Relaxed surfaces of Sc2SeBeB (P-6m2)

Miller indices refer to the conventional cell with roughly a = 3.5 Å, c = 6.9 Å. A slab's termination, or an adsorbate's site, needn't be the most stable one. Unless it was free, the lattice is the bulk crystal's, which may come from another functional.

A (0001) slab (4 B, 4 Be, 8 Sc and 4 Se atoms), relaxed in r2SCAN:
20
Lattice="3.5475 0 0 0 6.1445 0 0 0 28.7124" pbc="T T F"
Se 1.774 5.112 7.608
Sc 0 6.103 9.227
Sc 1.774 3.113 9.307
Be 0 2.024 10.767
B 1.774 1.011 10.977
B 0 4.107 10.957
Be 1.774 5.143 10.959
Sc 1.774 3.054 12.528
Sc 0 0.027 12.556
Se 0 2.053 14.338
Se 1.774 5.126 14.374
Sc 1.774 3.099 16.156
Sc 0 6.126 16.184
B 0 4.084 17.735
B 1.774 1.034 17.755
Be 0 2.07 17.753
Be 1.774 5.096 17.946
Sc 0 0.041 19.405
Sc 1.774 3.031 19.486
Se 0 2.039 21.104

A (0001) slab (2 B, 2 Be, 4 Sc and 2 Se atoms), relaxed in r2SCAN with the first 5 atoms held:
10
Lattice="3.5475 0 0 -1.7738 3.0723 0 0 0 26.9015" pbc="T T F"
Sc 0 0 10.734
Se 0 2.048 12.545
Sc 0 0 14.356
B 1.774 1.024 15.998
Be 0 2.048 15.998
Sc 0 0 7.496
Be 0 2.048 8.999
B 1.774 1.024 9.173
Sc 0 0 17.796
Se 0 2.048 19.297

A (10-12) slab (6 B, 6 Be, 12 Sc and 6 Se atoms), relaxed in r2SCAN with the first 10 atoms held:
30
Lattice="3.5475 0 0 0 9.2439 0 0 0 27.1416" pbc="T T F"
Se 1.774 4.479 12.041
Be 0 9.101 12.041
Sc 1.774 1.765 12.367
Sc 0 6.513 12.479
B 1.774 8.42 12.806
Se 0 2.437 14.336
Be 1.774 7.059 14.336
Sc 0 8.966 14.662
Sc 1.774 4.47 14.775
B 0 6.378 15.101
Se 1.774 8.63 7.328
Be 0 3.888 7.588
Sc 1.774 5.834 7.821
Sc 0 1.276 7.938
B 1.774 3.28 8.28
Se 0 6.537 9.73
Be 1.774 1.888 9.773
Sc 0 3.796 10.088
Sc 1.774 8.558 10.131
B 0 1.202 10.52
Se 1.774 0.353 16.644
Be 0 5.069 16.597
Sc 0 2.402 17.009
Sc 1.774 6.942 17.074
B 1.774 4.428 17.405
Be 1.774 2.982 18.911
Sc 0 4.812 19.102
Se 0 7.536 19.244
Sc 1.774 0.521 19.349
B 0 2.235 19.309

A (10-13) slab (12 B, 12 Be, 24 Sc and 12 Se atoms), relaxed in r2SCAN with the first 22 atoms held:
60
Lattice="7.0951 0 0 1.7738 11.5171 0 0 0 25.9536" pbc="T T F"
Se 3.548 5.78 11.135
Se 7.095 5.78 11.135
Sc 1.774 7.686 11.97
Sc 5.321 7.686 11.97
Be 1.774 10.31 12.056
Be 5.321 10.31 12.056
B 3.548 9.49 12.67
B 7.095 9.49 12.67
Sc 1.774 0.597 12.756
Sc 5.321 0.597 12.756
Se 1.774 3.322 12.977
Se 5.321 3.322 12.977
Sc 3.548 5.227 13.812
Sc 7.095 5.227 13.812
Be 3.548 7.851 13.898
Be 7.095 7.851 13.898
B 1.774 7.031 14.512
B 5.321 7.031 14.512
Sc 1.774 9.655 14.598
Sc 5.321 9.655 14.598
Se 3.548 0.863 14.819
Se 7.095 0.863 14.819
Se 3.547 11.051 7.343
Sc 3.5 1.15 8.39
Sc 7.143 1.151 8.39
Be 3.544 3.709 8.529
Be 7.099 3.709 8.53
B 1.774 2.926 9.111
B 5.322 2.919 9.051
Sc 1.772 5.528 9.126
Sc 5.323 5.521 9.118
Se 1.75 8.271 9.235
Se 5.345 8.271 9.237
Sc 3.548 10.07 9.934
Be 5.322 1.102 10.121
Sc 7.094 10.046 10.119
Be 1.774 1.219 10.294
B 3.536 0.419 10.855
B 7.106 0.418 10.857
Sc 3.563 3.026 10.941
Sc 7.08 3.028 10.942
Sc 5.322 2.741 15.562
Sc 1.773 2.786 15.569
Be 5.322 5.391 15.675
Be 1.772 5.557 15.823
B 3.559 4.608 16.326
B 7.084 4.607 16.329
Sc 3.617 7.219 16.51
Sc 7.025 7.215 16.514
Se 3.533 9.889 16.816
Se 7.109 9.885 16.809
Sc 3.551 0.406 17.467
Sc 7.092 0.411 17.461
Be 3.552 2.898 17.531
Be 7.091 2.9 17.533
B 1.775 2.125 17.786
B 5.321 2.085 17.774
Sc 1.774 4.591 18.069
Sc 5.322 4.607 18.116
Se 5.32 7.098 18.667

A (20-23) slab (9 B, 9 Be, 18 Sc and 9 Se atoms), relaxed in r2SCAN with the first 19 atoms held:
45
Lattice="3.5475 0 0 1.7738 16.6052 0 0 0 25.974" pbc="T T F"
Sc 1.774 14.701 10.798
B 1.774 0.03 10.857
Be 1.774 8.049 11.283
Sc 3.548 9.983 11.343
Se 3.548 3.471 11.922
Sc 1.774 5.546 12.076
B 3.548 7.48 12.135
Sc 3.548 0.828 12.621
Be 3.548 15.499 12.561
Se 1.774 10.921 13.2
Sc 3.548 12.996 13.353
B 1.774 14.93 13.413
Be 3.548 6.343 13.839
Sc 1.774 8.278 13.899
Se 1.774 1.766 14.478
Sc 3.548 3.84 14.631
B 1.774 5.775 14.691
Be 1.774 13.793 15.117
Sc 3.548 15.728 15.176
Sc 3.548 3.918 7.522
Be 1.774 2.12 7.568
Se 1.774 14.338 7.955
Sc 3.548 16.248 8.349
B 3.548 1.687 8.389
Be 3.548 9.769 8.846
Sc 1.774 11.698 8.817
Se 1.774 5.294 9.033
Sc 3.548 7.297 9.61
B 1.774 9.228 9.638
Be 3.548 0.579 10.048
Sc 1.774 2.478 10.081
Se 3.548 12.64 10.639
Se 3.548 9.138 15.731
Sc 1.774 11.219 15.854
B 3.548 13.293 15.961
Be 1.774 4.577 16.388
Sc 3.548 6.514 16.654
B 3.548 3.873 16.917
Sc 1.774 2.207 17.161
Se 1.774 16.589 17.275
Sc 1.774 13.905 17.615
Be 3.548 12.058 17.667
B 1.774 11.409 18.131
Sc 3.548 9.619 18.382
Se 1.774 7.539 18.489
